Relaxed structures: Im-3m Na(110) on P21/c HfO2(111)

8 cells of Na(110) on 2 of HfO2(111), with [1-1-1] along [1-10]; the film is strained by +0.2% and −1.9% in the plane and +1.0% along its normal. The learned potential PET-MAD placed the film on the substrate, for up to three pairs of terminations. DFT then relaxed up to 6 Å on each side of the interface, with the rest of the substrate held and the rest of the film rigid, and the same atoms of each slab alone.

The interface (Hf56Na32O112), relaxed in r2SCAN+rVV10:
200
Lattice="7.2577 0 0 1.0993 13.4146 0 0 0 43.2" pbc="T T F"
O 6.05 1.411 6.676
O 2.97 8.119 6.676
O 3.15 2.099 6.935
O 7.328 8.807 6.935
O 5.247 6.27 6.987
O 2.168 12.977 6.987
O 1.466 5.434 7.191
O 5.645 12.142 7.191
Hf 3.311 6.417 7.617
Hf 7.49 13.124 7.617
Hf 2.819 0.131 7.685
Hf 6.998 6.838 7.685
Hf 5.031 2.633 7.866
Hf 1.735 3.395 7.948
Hf 1.952 9.34 7.866
Hf 5.913 10.102 7.948
O 6.935 3.401 8.321
O 3.644 4.27 8.273
O 3.856 10.108 8.321
O 7.822 10.977 8.273
O 4.726 0.867 8.8
O 1.647 7.574 8.8
O 1.789 1.541 8.926
O 5.968 8.248 8.926
O 6.713 5.865 9.455
O 3.634 12.572 9.455
O 3.813 6.518 9.653
O 7.992 13.225 9.653
O 1.659 4.09 9.876
O 5.838 10.797 9.876
O 5.049 3.1 10.073
O 1.97 9.808 10.073
Hf 6.905 4.079 10.392
Hf 3.826 10.786 10.392
Hf 3.553 4.56 10.512
Hf 7.731 11.267 10.512
Hf 1.497 0.549 10.669
Hf 5.675 7.256 10.669
Hf 5.364 1.019 10.786
Hf 2.285 7.726 10.786
O 7.256 1.998 11.11
O 4.177 8.706 11.11
O 3.383 0.969 11.303
O 7.561 7.676 11.303
O 5.367 5.281 11.514
O 2.288 11.988 11.514
O 2.544 5.975 11.769
O 6.722 12.683 11.769
O 3.06 3.529 12.224
O 7.238 10.236 12.224
O 7.504 4.245 12.483
O 4.425 10.952 12.483
O 5.3 1.898 12.712
O 2.221 8.605 12.712
O 1.431 0.823 12.892
O 5.609 7.53 12.892
Hf 3.329 1.791 13.254
Hf 7.201 2.284 13.338
Hf 7.508 8.498 13.254
Hf 4.122 8.991 13.338
Hf 2.095 4.954 13.486
Hf 6.273 11.662 13.486
Hf 5.966 5.447 13.571
Hf 2.887 12.154 13.571
O 0.607 6.415 13.933
O 4.785 13.122 13.933
O 3.996 5.34 14.113
O 8.174 12.047 14.113
O 1.792 2.993 14.342
O 5.97 9.7 14.342
O 6.236 3.709 14.601
O 3.156 10.416 14.601
O 6.743 1.234 15.034
O 3.664 7.941 15.034
O 3.93 1.95 15.293
O 0.851 8.658 15.293
O 5.904 6.31 15.523
O 2.825 13.017 15.523
O 2.035 5.235 15.703
O 6.214 11.943 15.703
Hf 3.934 6.203 16.064
Hf 7.805 6.696 16.149
Hf 8.112 12.91 16.064
Hf 4.726 13.403 16.149
Hf 5.778 2.659 16.297
Hf 2.699 9.367 16.297
Hf 2.392 3.152 16.382
Hf 6.57 9.86 16.382
O 4.29 4.12 16.744
O 1.211 10.828 16.744
O 0.421 3.045 16.923
O 4.6 9.753 16.923
O 5.475 0.698 17.152
O 2.396 7.405 17.152
O 2.662 1.414 17.412
O 6.84 8.122 17.412
O 7.348 5.646 17.845
O 4.268 12.354 17.845
O 4.534 6.363 18.104
O 1.455 13.07 18.104
O 2.33 4.016 18.333
O 6.508 10.723 18.333
O 5.719 2.941 18.513
O 2.639 9.648 18.513
Hf 0.359 3.908 18.875
Hf 4.538 10.616 18.875
Hf 4.231 4.401 18.959
Hf 1.152 11.109 18.959
Hf 2.204 0.365 19.108
Hf 6.383 7.072 19.108
Hf 6.075 0.858 19.192
Hf 2.996 7.565 19.192
O 0.716 1.826 19.554
O 4.895 8.533 19.554
O 4.105 0.751 19.734
O 1.026 7.458 19.734
O 6.079 5.11 19.963
O 3 11.818 19.963
O 3.266 5.827 20.222
O 7.444 12.534 20.222
O 3.765 3.369 20.664
O 7.947 10.075 20.664
O 0.962 4.079 20.923
O 5.139 10.787 20.917
O 6.015 1.715 21.14
O 2.935 8.411 21.139
O 2.144 0.65 21.329
O 6.323 7.351 21.332
Hf 4.041 1.63 21.668
Hf 0.961 8.332 21.671
Hf 0.654 2.104 21.766
Hf 4.828 8.807 21.763
Hf 2.79 4.801 21.936
Hf 6.962 11.505 21.924
Hf 6.673 5.279 22.043
Hf 3.589 11.991 22.029
O 1.3 6.249 22.385
O 5.468 12.959 22.37
O 4.689 5.189 22.586
O 1.605 11.902 22.574
O 2.506 2.834 22.794
O 6.666 9.544 22.783
O 6.938 3.513 23.017
O 3.821 10.22 22.984
O 0.286 1.064 23.471
O 4.473 7.784 23.482
O 4.643 1.771 23.669
O 1.558 8.493 23.662
O 6.631 6.044 24.07
O 3.547 12.754 24.079
O 2.705 5.076 24.195
O 6.865 11.795 24.161
Hf 4.598 6.001 24.545
Hf 1.503 12.685 24.526
Hf 1.261 6.667 24.616
Hf 5.44 13.355 24.593
Hf 6.578 2.494 24.731
Hf 3.446 9.23 24.708
Hf 3.083 2.952 24.811
Hf 7.181 9.668 24.805
O 4.944 3.874 25.237
O 1.801 10.599 25.252
O 6.241 0.576 25.532
O 1.119 2.903 25.518
O 3.145 7.317 25.52
O 5.22 9.738 25.461
O 7.563 8.014 25.812
O 3.482 1.296 25.87
Na 1.768 1.007 27.356
Na 1.106 4.17 27.531
Na 5.189 0.722 27.648
Na 4.932 4.238 27.644
Na 5.063 10.761 27.569
Na 6.661 7.403 27.736
Na 1.572 10.951 27.695
Na 3.016 7.204 27.793
Na 6.98 2.459 30.52
Na 3.358 2.564 30.547
Na 3.551 12.573 30.457
Na 1.03 5.824 30.641
Na 7.173 12.477 30.58
Na 4.695 5.896 30.671
Na 2.294 9.192 30.681
Na 5.896 9.212 30.68
Na 1.102 0.82 33.549
Na 4.731 0.82 33.549
Na 2.284 4.173 33.549
Na 5.913 4.173 33.549
Na 3.466 7.527 33.549
Na 7.095 7.527 33.549
Na 1.019 10.88 33.549
Na 4.648 10.88 33.549
Na 3.508 2.5 36.534
Na 7.136 2.5 36.534
Na 1.061 5.854 36.534
Na 4.689 5.854 36.534
Na 2.243 9.208 36.534
Na 5.872 9.208 36.534
Na 3.425 12.561 36.534
Na 7.054 12.561 36.534

The strained slab of Im-3m Na(110) alone (Na32), relaxed in r2SCAN+rVV10:
32
Lattice="7.2577 0 0 1.0993 13.4146 0 0 0 22.4" pbc="T T F"
Na 1.089 0.836 6.721
Na 4.718 0.836 6.721
Na 2.271 4.19 6.721
Na 5.9 4.19 6.721
Na 3.453 7.544 6.721
Na 7.082 7.544 6.721
Na 1.006 10.897 6.721
Na 4.635 10.897 6.721
Na 3.494 2.513 9.709
Na 7.123 2.513 9.709
Na 1.048 5.867 9.709
Na 4.676 5.867 9.709
Na 2.23 9.22 9.709
Na 5.859 9.22 9.709
Na 3.412 12.574 9.709
Na 7.041 12.574 9.709
Na 1.09 0.831 12.694
Na 4.719 0.831 12.694
Na 2.272 4.185 12.694
Na 5.901 4.185 12.694
Na 3.454 7.538 12.694
Na 7.083 7.538 12.694
Na 1.007 10.892 12.694
Na 4.636 10.892 12.694
Na 3.496 2.512 15.679
Na 7.125 2.512 15.679
Na 1.049 5.865 15.679
Na 4.678 5.865 15.679
Na 2.231 9.219 15.679
Na 5.86 9.219 15.679
Na 3.413 12.573 15.679
Na 7.042 12.573 15.679
